Relaxed surfaces of CaAu5 (F-43m)

Miller indices refer to the conventional cell with roughly a = 7.8 Å. A slab's termination, or an adsorbate's site, needn't be the most stable one. Unless it was free, the lattice is the bulk crystal's, which may come from another functional.

A (111) slab (15 Au and 3 Ca atoms), relaxed in r2SCAN with the first 6 atoms held:
18
Lattice="5.5109 0 0 -2.7554 4.7726 0 0 0 26.8328" pbc="T T F"
Au 0 0 12.01
Au 2.755 1.591 12.568
Ca 0 3.182 13.135
Au 1.375 0.794 14.823
Au 4.136 0.794 14.823
Au 2.755 3.185 14.823
Au 2.755 1.591 7.872
Au 0 3.182 7.912
Ca 0 0 8.54
Au -1.367 2.392 10.325
Au 1.367 2.392 10.325
Au 0 4.76 10.325
Au 0 3.182 16.276
Au 0 0 17.084
Ca 2.755 1.591 17.674
Au 0 1.619 19.317
Au -1.353 3.963 19.317
Au 1.353 3.963 19.317

A (111) slab (30 Au and 6 Ca atoms), relaxed in r2SCAN with the first 16 atoms held:
36
Lattice="5.5109 0 0 0 9.5451 0 0 0 28.5188" pbc="T T F"
Au 0 0 12.01
Au 2.755 4.773 12.01
Au 2.755 1.591 12.568
Au 0 6.363 12.568
Ca 0 3.182 13.135
Ca 2.755 7.954 13.135
Au 1.375 0.794 14.823
Au 4.136 0.794 14.823
Au 2.755 3.185 14.823
Au 1.381 5.566 14.823
Au 4.13 5.566 14.823
Au 0 7.958 14.823
Au 0 3.182 16.509
Au 2.755 7.954 16.509
Au 0 0 17.068
Au 2.755 4.773 17.068
Au 2.755 1.625 7.867
Au 0 2.836 7.917
Au 2.755 8.268 7.921
Ca 2.755 4.687 8.685
Ca 0 9.504 8.693
Au 0 4.761 10.169
Au 1.385 7.091 10.209
Au 4.126 7.091 10.209
Au 1.371 2.397 10.366
Au 4.14 2.397 10.366
Au 2.755 9.465 10.448
Ca 2.755 1.583 17.526
Ca 0 6.352 17.737
Au 1.363 3.93 19.323
Au 4.148 3.93 19.323
Au 2.755 6.377 19.295
Au 1.402 8.731 19.348
Au 4.109 8.731 19.348
Au 0 1.574 19.479
Au 2.755 1.578 20.348

A (100) slab (40 Au and 8 Ca atoms), relaxed in r2SCAN:
48
Lattice="7.7936 0 0 0 7.7936 0 0 0 30.6071" pbc="T T F"
Au 5.845 1.948 8.03
Au 3.024 1.17 8.458
Au 0.873 2.727 8.458
Au 6.624 4.77 8.458
Au 5.066 6.921 8.458
Ca 3.865 3.929 9.448
Ca 0.032 7.762 9.448
Au 0.981 4.878 10.263
Au 2.916 6.813 10.263
Au 4.831 0.934 10.563
Au 6.859 2.962 10.563
Au 1.948 1.948 11.549
Au 5.845 5.845 11.549
Au 2.917 4.877 12.295
Au 0.98 6.813 12.295
Au 6.828 0.966 12.457
Au 4.862 2.931 12.457
Ca 3.896 0 13.375
Ca 0 3.897 13.375
Au 1.04 0.895 14.337
Au 2.857 3.002 14.337
Au 4.792 4.936 14.337
Au 6.899 6.754 14.337
Au 5.845 1.948 15.312
Au 1.948 5.845 15.296
Au 3.002 1.04 16.27
Au 0.895 2.857 16.27
Au 6.754 4.792 16.27
Au 4.936 6.899 16.27
Ca 0 0 17.233
Ca 3.897 3.896 17.233
Au 0.966 4.862 18.15
Au 2.931 6.828 18.15
Au 4.877 0.98 18.312
Au 6.813 2.917 18.312
Au 1.948 1.948 19.058
Au 5.845 5.845 19.058
Au 2.962 4.831 20.044
Au 0.934 6.859 20.044
Au 6.813 0.981 20.344
Au 4.878 2.916 20.344
Ca 3.929 0.032 21.159
Ca 7.762 3.865 21.159
Au 1.17 0.873 22.15
Au 2.727 3.024 22.15
Au 4.77 5.066 22.15
Au 6.921 6.624 22.15
Au 1.948 5.845 22.577

A (110) slab (25 Au and 5 Ca atoms), relaxed in r2SCAN with the first 12 atoms held:
30
Lattice="5.5109 0 0 0 7.7936 0 0 0 27.4226" pbc="T T F"
Ca 0 0 11.646
Au 2.755 1.948 11.646
Au 1.375 4.869 11.646
Au 4.136 4.869 11.646
Au 0 2.925 13.021
Au 2.755 6.822 13.027
Au 1.381 0.972 14.402
Au 4.13 0.972 14.402
Ca 2.755 3.897 14.402
Au 0 5.845 14.402
Au 0 2.925 15.783
Au 2.755 6.822 15.776
Au 2.755 6.459 7.627
Au 0 3.436 7.69
Au 0 6.155 7.978
Au 1.359 0.96 8.663
Au 4.152 0.96 8.663
Ca 2.755 3.861 8.989
Au 0 2.783 10.316
Au 2.755 6.983 10.303
Au 2.755 1.954 16.974
Ca 0 0.034 17.07
Au 1.384 4.862 17.118
Au 4.127 4.862 17.118
Au 0 3.036 18.69
Au 2.755 6.53 18.886
Au 0 6.012 19.487
Au 1.376 0.918 19.693
Au 4.135 0.918 19.693
Ca 2.755 3.684 19.691

A (311) slab (50 Au and 10 Ca atoms), relaxed in r2SCAN with the first 18 atoms held:
60
Lattice="5.5109 0 0 0 18.2775 0 0 0 26.7692" pbc="T T F"
Au 2.755 5.816 11.329
Au 0 14.954 11.329
Au 2.755 0.835 12.21
Au 0 9.973 12.21
Ca 0 4.985 13.092
Ca 2.755 14.124 13.092
Au 2.755 3.321 13.382
Au 1.381 7.892 13.387
Au 4.13 7.892 13.387
Au 0 12.46 13.382
Au 1.375 17.03 13.387
Au 4.136 17.03 13.387
Au 0 1.662 13.679
Au 2.755 10.8 13.679
Au 2.755 5.819 14.56
Au 0 14.958 14.56
Ca 2.755 0.831 15.441
Ca 0 9.97 15.441
Au 0 0.073 7.937
Ca 2.755 4.368 8.532
Au 0 2.604 8.561
Au 1.423 7.37 8.619
Au 4.088 7.37 8.619
Ca 0 13.219 8.558
Au 1.349 16.093 8.602
Au 4.162 16.093 8.602
Au 2.755 11.268 8.668
Au 0 9.995 9.114
Au 2.755 0.984 9.206
Au 0 5.12 9.605
Au 2.755 14.035 9.694
Ca 0 0.04 10.805
Ca 2.755 9.111 10.78
Au 1.369 3.044 11.026
Au 4.142 3.044 11.026
Au 0 7.451 11.011
Au 1.385 12.072 11.044
Au 4.126 12.072 11.044
Au 2.755 16.561 10.985
Au 0 6.566 15.645
Au 1.416 12.768 15.708
Au 4.095 12.768 15.708
Au 2.755 15.759 15.69
Au 0 17.71 15.697
Au 1.363 3.665 15.759
Au 4.148 3.665 15.759
Au 2.755 8.488 15.813
Au 0 1.88 17.491
Ca 2.755 6.03 17.649
Ca 0 14.964 17.582
Au 2.755 2.277 17.958
Au 0 4.617 18.035
Au 1.407 9.602 18.025
Au 4.104 9.602 18.025
Au 0 11.986 18.105
Au 1.414 17.839 18.095
Au 4.097 17.839 18.095
Au 2.755 12.712 18.158
Au 0 7.259 18.355
Au 2.755 15.427 18.509

A (211) slab (35 Au and 7 Ca atoms), relaxed in r2SCAN with the first 14 atoms held:
42
Lattice="5.5109 0 0 0 13.4988 0 0 0 26.1596" pbc="T T F"
Au 1.375 11.81 11.493
Au 4.136 11.81 11.493
Au 0 1.125 12.286
Au 2.755 2.811 12.283
Ca 0 4.5 12.286
Au 0 9.565 12.286
Au 1.381 7.311 13.083
Au 4.13 7.311 13.083
Ca 2.755 0 13.877
Au 2.755 5.066 13.877
Au 2.755 10.124 13.877
Au 0 11.81 13.873
Au 1.375 2.811 14.674
Au 4.136 2.811 14.674
Au 0 2.347 7.497
Au 2.755 1.78 7.626
Ca 2.755 4.795 7.828
Au 1.418 7.576 8.287
Au 4.092 7.576 8.287
Au 0 5.172 8.983
Au 2.755 11.471 9.04
Ca 0 13.363 9.121
Au 0 10.099 9.269
Au 1.358 2.906 9.926
Au 4.153 2.906 9.926
Au 2.755 0.548 10.61
Au 0 7.327 10.661
Ca 2.755 8.951 10.723
Au 2.755 5.564 10.901
Au 0 5.592 15.18
Au 0 0.58 15.49
Au 2.755 7.286 15.502
Ca 0 9.064 15.492
Au 1.404 11.905 16.324
Au 4.106 11.905 16.324
Au 2.755 1.11 16.656
Ca 2.755 4.452 17.021
Au 2.755 9.669 16.955
Au 0 2.736 17.167
Au 1.344 7.499 17.875
Au 4.167 7.499 17.875
Au 0 5.162 18.136

A (110) slab (75 Au and 15 Ca atoms), relaxed in r2SCAN with the first 36 atoms held:
90
Lattice="5.5109 0 0 0 23.3807 0 0 0 27.4226" pbc="T T F"
Ca 0 0 11.646
Au 2.755 1.948 11.646
Au 1.375 4.869 11.646
Au 4.136 4.869 11.646
Ca 0 7.794 11.646
Au 2.755 9.742 11.646
Au 1.375 12.662 11.646
Au 4.136 12.662 11.646
Ca 0 15.587 11.646
Au 2.755 17.536 11.646
Au 1.375 20.456 11.646
Au 4.136 20.456 11.646
Au 0 2.925 13.021
Au 2.755 6.822 13.027
Au 0 10.718 13.021
Au 2.755 14.615 13.027
Au 0 18.512 13.021
Au 2.755 22.409 13.027
Au 1.381 0.972 14.402
Au 4.13 0.972 14.402
Ca 2.755 3.897 14.402
Au 0 5.845 14.402
Au 1.381 8.766 14.402
Au 4.13 8.766 14.402
Ca 2.755 11.69 14.402
Au 0 13.639 14.402
Au 1.381 16.559 14.402
Au 4.13 16.559 14.402
Ca 2.755 19.484 14.402
Au 0 21.432 14.402
Au 0 2.925 15.783
Au 2.755 6.822 15.776
Au 0 10.718 15.783
Au 2.755 14.615 15.776
Au 0 18.512 15.783
Au 2.755 22.409 15.776
Au 0.001 3.6 7.736
Au 0.001 11.393 7.736
Au 5.51 19.186 7.736
Au 1.353 6.052 7.893
Au 4.16 6.052 7.893
Au 1.353 13.845 7.893
Au 4.16 13.845 7.892
Au 1.351 21.639 7.893
Au 4.158 21.638 7.893
Au 1.365 0.992 8.695
Au 4.147 0.991 8.696
Au 1.365 8.785 8.696
Au 4.147 8.785 8.695
Au 1.364 16.578 8.696
Au 4.146 16.579 8.695
Ca 2.756 3.722 9.066
Ca 2.756 11.515 9.066
Ca 2.755 19.309 9.066
Au 2.756 6.891 10.204
Au 2.756 14.684 10.204
Au 2.755 22.477 10.204
Au 0 2.794 10.326
Au 0.001 10.587 10.326
Au 0 18.381 10.325
Au 2.755 1.955 16.971
Au 2.755 9.748 16.971
Au 2.755 17.541 16.971
Ca 0 0.037 17.073
Au 1.384 4.86 17.116
Au 4.127 4.86 17.116
Ca 0 7.83 17.073
Au 1.384 12.654 17.116
Au 4.126 12.654 17.116
Ca 0 15.623 17.073
Au 1.384 20.447 17.116
Au 4.127 20.448 17.116
Au 0 3.052 18.71
Au 0 10.845 18.709
Au 0 18.639 18.708
Au 2.755 6.529 18.891
Au 2.755 14.321 18.894
Au 2.755 22.116 18.891
Au 0 6.011 19.486
Au 0 13.805 19.486
Au 0 21.599 19.485
Au 1.376 0.922 19.687
Au 4.135 0.922 19.687
Ca 2.755 3.688 19.697
Au 1.376 8.715 19.688
Au 4.135 8.715 19.688
Ca 2.755 11.48 19.697
Au 1.376 16.509 19.688
Au 4.135 16.509 19.688
Ca 2.755 19.274 19.696
